Relaxed structures: amorphous Sb24Te44Se32

A learned potential made each cell by melting and quenching, and DFT then relaxed it at 0 K.

A cell of the glass, with its volume free (24 Sb, 32 Se and 44 Te atoms), relaxed in r2SCAN+rVV10:
100
Lattice="14.8489 0 0 0 14.8489 0 0 0 14.8489" pbc="T T T"
Te 0.683 0.008 0.014
Sb 10.385 10.579 0.014
Te 5.136 4.026 0.121
Te 5.6 14.487 0.158
Te 9.827 14.704 0.314
Se 12.364 8.77 0.754
Te 3.832 1.54 1.261
Te 8.467 2.165 1.326
Te 0.212 11.366 1.387
Te 8.146 12.877 1.411
Se 11.818 4.593 1.492
Se 0.004 6.725 1.508
Sb 2.341 5.69 2.27
Se 1.345 3.294 2.445
Te 5.417 7.57 2.428
Te 2.184 9.663 2.494
Te 4.422 11.217 2.582
Sb 7.97 9.251 2.767
Te 6.138 4.934 2.945
Te 13.389 1.024 3.034
Se 9.544 7.188 3.079
Se 10.304 10.952 3.072
Te 12.08 13.446 3.051
Te 13.361 5.754 3.391
Te 0.96 14.649 3.638
Te 4.969 1.594 3.739
Sb 11.862 8.937 3.725
Te 9.707 1.835 3.776
Sb 7.741 14.661 4.265
Se 13.842 10.657 4.765
Sb 2.174 2.562 4.889
Se 0.378 7.234 5.102
Te 4.423 12.45 5.092
Se 3.203 4.968 5.459
Te 7.339 9.614 5.534
Se 6.821 5.49 5.561
Sb 5.169 7.775 5.617
Se 14.528 3.162 5.936
Sb 9.093 6.945 5.907
Te 9.051 12.809 5.949
Sb 12.079 13.159 5.901
Te 10.727 4.431 6.128
Te 0.25 13.783 6.19
Se 11.414 0.869 6.449
Se 11.288 8.801 6.371
Se 7.13 1.155 6.539
Te 3.274 10.211 6.609
Sb 13.944 8.959 6.677
Sb 1.354 5.78 7.11
Sb 14.204 1.317 7.732
Te 4.093 1.839 7.66
Te 12.748 5.41 7.736
Sb 5.214 14.06 7.848
Sb 9.272 0.193 7.961
Se 2.401 7.898 8.187
Te 8.885 3.289 8.627
Te 4.994 4.81 8.611
Se 8.288 7.473 8.621
Te 5.709 7.594 8.578
Se 10.071 11.424 8.905
Te 7.504 11.301 9.082
Se 13.358 13.056 9.057
Te 1.884 1.53 9.272
Te 0.046 11.087 9.27
Se 11.291 6.516 9.485
Te 4.192 10.808 9.467
Te 2.881 13.367 9.493
Se 6.993 13.743 9.799
Se 12.967 2.952 10.099
Te 6.949 2.282 10.602
Te 13.395 9.294 10.675
Sb 10.531 4.363 10.802
Te 1.377 5.239 11.003
Se 10.658 14.804 10.97
Te 3.988 4.323 11.105
Sb 11.168 12.217 11.194
Te 8.027 6.093 11.312
Sb 1.992 8.031 11.341
Sb 12.999 0.911 11.673
Sb 7.968 9.658 11.933
Se 4.507 7.646 11.994
Se 5.352 11.385 12.091
Se 1.187 11.762 12.263
Te 4.063 14.336 12.489
Se 10.512 8.833 12.633
Se 8.881 12.042 12.583
Te 8.569 2.25 12.773
Se 12.638 5.923 12.896
Te 2.189 1.507 13.023
Sb 14.366 10.111 13.478
Se 12.032 2.076 13.821
Te 8.231 4.901 13.818
Sb 4.625 9.511 13.778
Se 1.279 8.186 13.88
Se 7.109 8.874 14.311
Te 12.315 12.595 14.365
Sb 13.606 4.1 14.496
Sb 2.285 12.561 14.469
Se 3 5.365 14.593
Sb 10.852 6.87 14.566

A cell of the glass, with its volume free (24 Sb, 32 Se and 44 Te atoms), relaxed in r2SCAN+rVV10:
100
Lattice="14.9755 0 0 0 14.9755 0 0 0 14.9755" pbc="T T T"
Se 6.877 3.688 0.263
Se 3.235 6.533 0.303
Sb 1.67 4.354 0.492
Se 4.856 0.3 0.577
Se 10.689 3.174 0.615
Sb 8.446 10.914 0.6
Te 1.482 10.243 0.679
Se 13.669 0.275 0.808
Te 11.084 12.215 0.757
Te 9.49 6.734 0.97
Te 0.82 1.606 1.43
Se 10.097 14.496 1.426
Te 12.658 4.639 1.553
Te 2.327 12.551 1.919
Se 3.417 3.329 2.169
Te 12.544 9.219 2.249
Se 7.069 12.738 2.153
Sb 6.651 7.659 2.255
Sb 2.218 7.95 2.533
Se 0.291 6.077 2.55
Te 11.993 0.435 2.927
Se 4.854 9.665 2.855
Te 8.697 9.331 3.236
Te 7.436 0.587 3.385
Te 9.184 4.96 3.671
Sb 12.183 11.609 3.749
Te 0.333 13.005 3.794
Se 11.627 4.496 4.082
Sb 1.851 4.335 4.173
Sb 6.59 11.147 4.206
Se 14.319 2.011 4.619
Se 3.677 6.169 4.636
Sb 13.23 8.015 4.724
Te 4.38 13.534 4.685
Sb 1.7 0.717 4.801
Te 7.674 2.916 4.86
Se 9.709 12.226 4.86
Te 0.87 9.175 5.077
Te 9.672 14.781 5.173
Se 12.162 10.066 5.887
Te 7.233 6.441 5.999
Se 3.191 2.724 6.084
Sb 2.161 12.336 6.089
Se 0.302 5.426 6.424
Te 4.69 9.381 6.419
Se 9.13 8.055 6.536
Sb 2.325 7.242 6.695
Te 12.961 1.738 6.812
Te 5.926 14.913 6.751
Te 12.199 14.112 6.864
Se 1.32 14.551 7.135
Te 10.438 4.411 7.636
Sb 1.265 3.367 7.76
Sb 8.396 12.407 7.915
Te 5.676 7.111 8.192
Te 4.196 11.374 8.282
Te 8.117 3.1 8.426
Se 12.116 7.788 8.468
Se 10.404 10.849 8.518
Sb 9.701 6.919 8.897
Te 13.83 12.092 8.93
Se 4.593 14.79 8.912
Se 0.385 8.2 8.961
Se 13.796 4.435 9.56
Te 2.896 4.719 9.597
Te 9.015 14.64 9.667
Te 6.798 10.883 9.758
Te 6.858 4.968 9.988
Se 4.04 8.868 10.309
Sb 13.221 14.503 10.273
Sb 13.385 6.855 10.522
Te 1.61 0.96 10.642
Sb 11.536 3.443 10.613
Te 9.421 9.835 10.655
Te 1.549 9.563 10.759
Sb 6.176 13.788 10.949
Se 13.584 10.427 10.964
Sb 1.195 3.65 11.597
Se 10.989 5.75 11.647
Te 10.917 13.404 11.638
Te 4.73 6.836 11.784
Te 5.705 1.607 11.935
Se 3.893 13.039 12.339
Se 9.281 2.064 12.436
Te 0.025 13.969 12.374
Se 13.139 2.448 12.51
Te 7.272 7.93 12.698
Te 13.125 11.778 13.099
Sb 3.287 0.704 13.216
Te 2.026 7.688 13.16
Se 3.222 3.575 13.364
Se 7.526 12.833 13.561
Sb 11.339 1.102 13.809
Te 13.955 5.292 13.785
Sb 8.995 4.568 13.968
Te 10.021 8.746 14.032
Te 14.413 7.997 14.305
Sb 7.199 1.24 14.375
Sb 5.207 12.74 14.728
Te 5.888 9.08 14.876

A cell of the glass, with its volume free (24 Sb, 32 Se and 44 Te atoms), relaxed in r2SCAN+rVV10:
100
Lattice="14.9622 0 0 0 14.9622 0 0 0 14.9622" pbc="T T T"
Te 10.923 4.41 0.097
Te 0.549 13.366 0.051
Sb 7.695 13.717 0.194
Te 3.772 11.959 0.298
Se 1.151 7.163 0.663
Te 13.245 10.38 0.845
Te 13.065 14.331 0.836
Sb 11.982 7.848 0.853
Se 13.835 3.267 0.971
Se 7.427 3.696 1.204
Te 9.683 12.009 1.316
Se 5.419 7.084 1.475
Te 4.149 4.379 1.648
Te 2.77 1.686 1.819
Te 1.481 9.42 1.956
Te 9.365 8.093 2.092
Se 6.598 0.096 2.258
Sb 1.336 5.17 2.333
Sb 8.619 1.681 2.429
Te 1.843 12.555 2.473
Sb 14.454 1.215 2.596
Te 11.161 4.363 2.903
Se 6.621 10.455 3.021
Te 13.31 6.953 3.383
Sb 4.907 8.509 3.589
Sb 12.465 13.17 3.797
Se 12.047 0.863 3.901
Te 8.803 5.625 3.857
Se 3.033 0.91 4.243
Se 10.493 9.536 4.175
Se 2.663 6.285 4.298
Te 14.728 9.291 4.269
Se 14.955 13.564 4.38
Se 8.332 12.937 4.568
Te 14.809 3.281 5.046
Se 6.763 7.451 5.138
Te 8 3.016 5.199
Sb 7.944 10.392 5.265
Te 5.344 3.75 5.379
Te 3.613 11.849 5.358
Se 2.221 2.583 5.734
Sb 11.101 7.468 5.738
Sb 0.723 6.712 5.988
Sb 9.463 14.284 6.439
Sb 13.374 1.145 6.452
Se 11.907 13.268 6.521
Te 1.387 10.992 6.8
Se 11.26 2.56 6.881
Te 13.15 9.082 7.014
Te 5.767 0.144 7.101
Te 5.419 10.673 7.107
Te 5.901 5.736 7.232
Te 2.398 8.483 7.457
Sb 10.711 10.487 7.664
Se 2.027 5.208 7.85
Se 9.49 8.156 7.785
Se 12.891 5.786 8.447
Se 8.827 12.897 8.538
Se 14.675 2.443 8.731
Sb 6.168 12.912 8.829
Te 4.122 1.224 9.116
Se 9.481 4.853 9.139
Sb 11.838 3.5 9.256
Te 2.869 13.474 9.27
Te 5.472 3.93 9.591
Sb 0.221 5.369 9.7
Sb 13.384 12.306 9.84
Se 11.937 14.6 9.783
Sb 8.087 2.833 9.971
Te 7.643 9.59 9.993
Te 0.686 8.295 10.087
Se 11.353 10.713 10.212
Te 6.706 7.009 10.518
Sb 14.71 0.66 10.591
Te 4.01 7.627 10.717
Sb 11.482 7.47 11.062
Te 6.556 0.023 11.262
Se 2.199 1.548 11.603
Te 6.138 10.897 11.949
Sb 2.514 13.913 12.012
Se 11.904 5.118 12.095
Te 8.701 13.123 12.054
Te 10.804 14.956 12.092
Se 14.122 12.215 12.221
Se 8.369 3.704 12.399
Te 13.905 8.405 12.374
Se 13.501 1.888 12.542
Se 1.082 4.858 13.087
Se 4.921 14.036 13.058
Te 10.089 8.584 13.447
Te 2.326 10.51 13.413
Te 3.806 7.94 13.563
Te 4.419 4.153 13.877
Sb 13.743 5.882 13.896
Sb 6.882 2.282 14.008
Sb 0.637 2.436 13.987
Te 6.273 9.132 14.102
Te 11.472 11.694 14.091
Te 8.789 6.279 14.64
Se 9.294 0.778 14.756

A cell of the glass, with its volume free (24 Sb, 32 Se and 44 Te atoms), relaxed in r2SCAN+rVV10:
100
Lattice="14.9104 0 0 0 14.9104 0 0 0 14.9104" pbc="T T T"
Te 7.237 7.727 0.019
Te 8.554 10.149 0.306
Se 0.776 1.224 0.43
Se 8.359 2.824 0.541
Sb 10.317 4.727 0.624
Sb 0.359 9.873 0.658
Se 12.909 6.243 0.838
Se 5.059 11.236 1.011
Se 11.837 0.685 1.447
Sb 4.122 8.766 1.488
Se 0.415 12.311 1.661
Sb 0.383 5.451 1.944
Se 7.892 14.349 1.933
Te 11.693 8.164 2.081
Se 3.086 3.767 2.425
Se 3.952 0 2.648
Se 1.871 9.087 2.724
Sb 1.5 1.741 2.889
Se 10.849 3.508 2.907
Te 8.456 6.758 2.871
Te 11.263 12.238 2.852
Te 6.669 4.684 3.006
Se 14.327 3.396 3.167
Sb 3.242 12.575 3.312
Sb 10.009 14.786 3.297
Te 9.433 10.217 3.478
Te 5.349 8.928 4.125
Te 10.676 5.615 4.393
Sb 6.419 14.44 4.52
Se 5.486 12.022 4.623
Te 13.751 9.22 4.891
Se 14.818 6.896 5.002
Te 3.85 6.844 5.199
Te 1.452 13.608 5.573
Te 13.34 14.762 5.578
Te 6.178 5.398 5.674
Se 8.541 13.327 5.778
Te 8.249 2.331 5.923
Te 11.928 12.355 5.942
Te 1.887 1.375 5.979
Se 2.506 10.04 6.044
Te 10.366 9.527 6.116
Te 5.335 2.536 6.168
Te 13.321 5.182 6.266
Te 11.359 1.801 6.477
Te 0.15 10.552 7.004
Se 5.281 14.883 6.978
Te 7.844 9.997 7.305
Sb 3.671 11.854 7.559
Te 9.443 6.162 7.679
Sb 8.099 0.108 7.781
Te 2.029 4.903 7.819
Sb 12.481 7.149 8.315
Sb 3.535 7.511 8.366
Se 10.715 0.609 8.593
Te 12.423 11.72 8.823
Te 2.035 0.941 8.902
Te 5.773 5.833 8.927
Sb 4.084 3.402 8.981
Se 0.134 7.815 8.97
Te 14.53 2.305 9.254
Te 5.107 10.058 9.276
Te 14.565 13.413 9.326
Te 8.264 8.099 9.351
Se 7.321 2.657 9.617
Sb 9.649 4.019 9.719
Te 1.79 11.638 9.739
Se 12.558 5.283 10.165
Te 8.06 12.349 10.337
Se 4.798 14.331 10.667
Sb 0.679 6.016 10.801
Se 11.449 8.91 10.751
Se 2.891 7.519 11.085
Sb 14.004 9.747 11.194
Te 8.661 1.573 11.544
Se 3.283 3.691 11.615
Te 8.791 5.8 11.739
Te 10.333 12.494 11.924
Te 14.275 2.236 11.961
Te 12.447 0.024 12.084
Sb 4.777 5.861 12.077
Sb 11.692 6.767 12.255
Sb 3.201 0.536 12.388
Te 6.613 13.59 12.505
Te 6.097 8.799 12.558
Se 14.438 7.602 12.699
Se 2.211 13.126 13.161
Sb 6.935 3.028 13.283
Se 13.62 11.222 13.311
Sb 4.345 11.08 13.413
Se 11.856 3.534 13.828
Se 2.301 9.405 13.861
Sb 10.681 1.173 14.096
Te 5.299 0.861 14.401
Se 0.615 4.653 14.358
Te 9.105 13.29 14.394
Sb 14.893 13.737 14.442
Sb 2.962 3.572 14.67
Se 4.289 5.827 14.663
Te 11.297 9.734 14.657

A cell of the glass, with its volume free (24 Sb, 32 Se and 44 Te atoms), relaxed in r2SCAN+rVV10:
100
Lattice="14.9281 0 0 0 14.9281 0 0 0 14.9281" pbc="T T T"
Te 12.214 9.912 0.019
Se 0.264 0.372 0.108
Te 8.734 8.747 0.103
Te 5.813 12.102 0.101
Te 6.103 7.72 0.222
Te 10.028 4.257 0.522
Se 11.696 14.26 0.497
Te 6.343 3.045 0.774
Sb 1.308 9.286 0.831
Te 3.115 6.666 0.853
Te 14.225 11.502 1.128
Sb 13.138 1.328 1.442
Te 12.113 5.798 1.465
Se 2.417 2.815 1.669
Se 14.426 7.841 2.033
Se 5.61 13.846 1.995
Sb 0.837 5.176 2.113
Sb 7.847 0.317 2.559
Se 8.147 5.448 2.637
Sb 4.459 3.996 2.787
Te 10.403 2.136 2.917
Se 7.94 10.012 2.94
Se 2.053 13.973 2.959
Sb 5.346 9.988 3.067
Te 9.886 13.23 3.284
Te 11.157 8.079 3.45
Se 1.995 10.006 3.365
Se 13.567 4.079 3.495
Te 13.749 14.859 3.926
Sb 14.392 9.805 4.117
Sb 2.26 1.301 4.356
Se 4.782 1.951 4.395
Te 8.993 4.132 4.594
Te 2.149 5.638 4.551
Sb 8.1 7.916 4.607
Se 5.392 8.046 4.784
Se 5.22 11.98 4.872
Sb 11.274 0.483 5.086
Sb 2.307 12.519 5.104
Se 7.656 0.43 5.444
Te 11.088 10.104 5.404
Sb 8.356 12.904 5.688
Te 14.802 4.1 5.783
Se 14.631 7.784 5.812
Te 10.891 6.093 5.998
Se 14.676 11.922 6.053
Se 2.801 14.751 6.508
Se 8.913 9.538 6.644
Te 5.767 4.316 6.733
Te 12.417 2.677 7.047
Se 2.766 9.64 7.041
Sb 5.293 10.456 7.045
Te 12.639 8.23 7.365
Te 10.602 13.254 7.537
Te 7.132 6.605 7.579
Se 13.793 0.617 7.715
Te 2.981 6.492 7.973
Sb 1.292 1.766 8.066
Te 1.143 11.255 8.239
Se 4.882 12.64 8.448
Te 9.555 5.679 8.533
Sb 7.499 14.71 8.539
Se 9.314 1.614 8.824
Te 3.842 3.87 8.765
Te 13.923 5.822 8.818
Te 9.546 11.384 9.334
Sb 7.58 3.321 9.727
Te 13.451 13.078 9.705
Se 2.136 0.034 9.82
Te 5.543 1.243 9.949
Te 1.189 7.303 9.865
Se 6.597 9.509 10.129
Se 0.888 3.456 10.175
Se 12.302 6.057 10.763
Sb 5.443 11.743 10.822
Te 8.161 13.123 10.975
Te 2.498 10.396 11.133
Sb 4.718 8.024 11.216
Te 13.613 10.754 11.182
Te 12.956 0.328 11.481
Se 5.861 5.711 11.521
Sb 1.346 1.52 11.856
Se 8.979 3.466 11.917
Te 2.059 12.905 12.302
Te 9.556 7.673 12.547
Se 3.626 2.714 12.654
Te 11.325 11.321 12.727
Se 6.496 0.333 13.116
Sb 2.116 6.127 13.135
Sb 7.886 5.446 13.211
Se 0.148 7.857 13.168
Sb 13.081 5.936 13.36
Se 4.758 9.239 13.57
Sb 13.619 13.611 13.737
Te 11.958 2.908 13.803
Te 0.191 4.094 13.808
Te 8.684 0.063 14.457
Sb 4.467 1.217 14.661
Te 8.677 12.142 14.715
Te 2.827 12.919 14.92

A cell of the glass, with its volume free (24 Sb, 32 Se and 44 Te atoms), relaxed in r2SCAN+rVV10:
100
Lattice="14.9816 0 0 0 14.9816 0 0 0 14.9816" pbc="T T T"
Se 0.487 2.591 0.324
Sb 4.483 11.36 0.909
Se 1.82 11.237 1.148
Te 4.658 8.443 1.166
Te 8.767 3.353 1.284
Te 9.098 9.687 1.381
Te 13.128 11.681 1.443
Te 8.893 12.469 1.369
Te 7.607 0.605 1.774
Te 4.031 4.841 1.814
Sb 11.39 13.786 1.971
Se 3.817 14.264 2.082
Te 12.622 5.889 2.154
Se 13.029 8.352 2.373
Sb 1.777 2.018 2.525
Se 0.057 14.978 2.546
Te 2.319 8.262 2.635
Se 6.123 4.209 3.187
Se 5.52 10.989 3.321
Sb 1.891 13.37 3.501
Te 11.688 2.198 3.557
Se 0.251 3.883 3.574
Sb 10.901 9.317 3.721
Se 9.69 7.05 3.875
Te 5.857 13.485 4.15
Te 8.969 1.513 4.302
Sb 6.468 6.513 4.401
Se 11.583 13.065 4.468
Sb 2.804 10.237 4.572
Se 0.221 9.926 5.24
Sb 13.232 0.02 5.293
Sb 14.391 7.447 5.447
Se 2.385 0.061 5.586
Te 3.92 6.415 5.711
Te 8.033 12.483 5.721
Te 11.985 3.952 5.773
Te 4.362 2.46 5.92
Te 1.107 4.098 5.936
Te 6.562 0.927 6.241
Se 7.671 5.07 6.245
Se 12.175 8.53 6.332
Se 4.088 8.829 6.42
Sb 10.092 6.726 6.456
Te 4.034 13.316 6.799
Se 14.917 13.423 6.851
Te 14.034 2.627 7.184
Se 8.391 8.631 7.17
Te 11.182 0.518 7.344
Te 13.056 11.743 7.345
Se 0.582 6.993 7.739
Te 6.366 11.446 7.677
Sb 6.816 6.843 8.187
Te 4.771 3.86 8.374
Sb 1.244 9.39 8.402
Se 1.68 1.506 8.615
Se 9.799 11.879 8.687
Se 8.599 2.853 8.791
Te 12.424 5.124 8.879
Sb 7.791 13.436 9.318
Sb 11.725 13.514 9.302
Te 2.694 12.547 9.373
Te 13.767 10.257 9.667
Sb 11.038 2.636 9.845
Te 11.026 7.387 9.8
Se 5.578 9.102 9.935
Se 5.181 0.616 9.967
Sb 0.312 0.074 10.245
Sb 3.369 2.485 10.417
Te 8.55 6.352 10.494
Se 1.926 8.276 10.706
Se 9.767 0.076 10.89
Te 0.111 4.64 10.959
Sb 7.489 2.551 11.129
Sb 7.868 9.826 11.097
Se 5.915 4.663 11.159
Sb 4.105 13.761 11.529
Se 7.094 12.341 11.588
Te 13.922 2.264 11.719
Sb 1.499 10.572 12.037
Te 10.919 11.323 12.137
Se 2.021 0.4 12.186
Te 9.887 4.007 12.239
Te 13.344 8.059 12.308
Sb 4.687 8.23 12.251
Se 2.107 4.781 12.654
Se 3.937 10.637 12.885
Sb 10.045 13.811 13.185
Se 7.024 8.904 13.374
Sb 13.624 12.139 13.691
Se 12.544 14.567 13.664
Te 6.545 0.347 14.043
Te 11.116 8.88 13.965
Te 4.379 1.996 14.082
Te 5.167 4.703 14.208
Te 0.236 9.045 14.155
Te 10.589 2.25 14.347
Te 1.491 13.08 14.3
Te 11.083 6.116 14.793
Te 0.92 5.084 14.886
Te 8.149 5.78 14.921
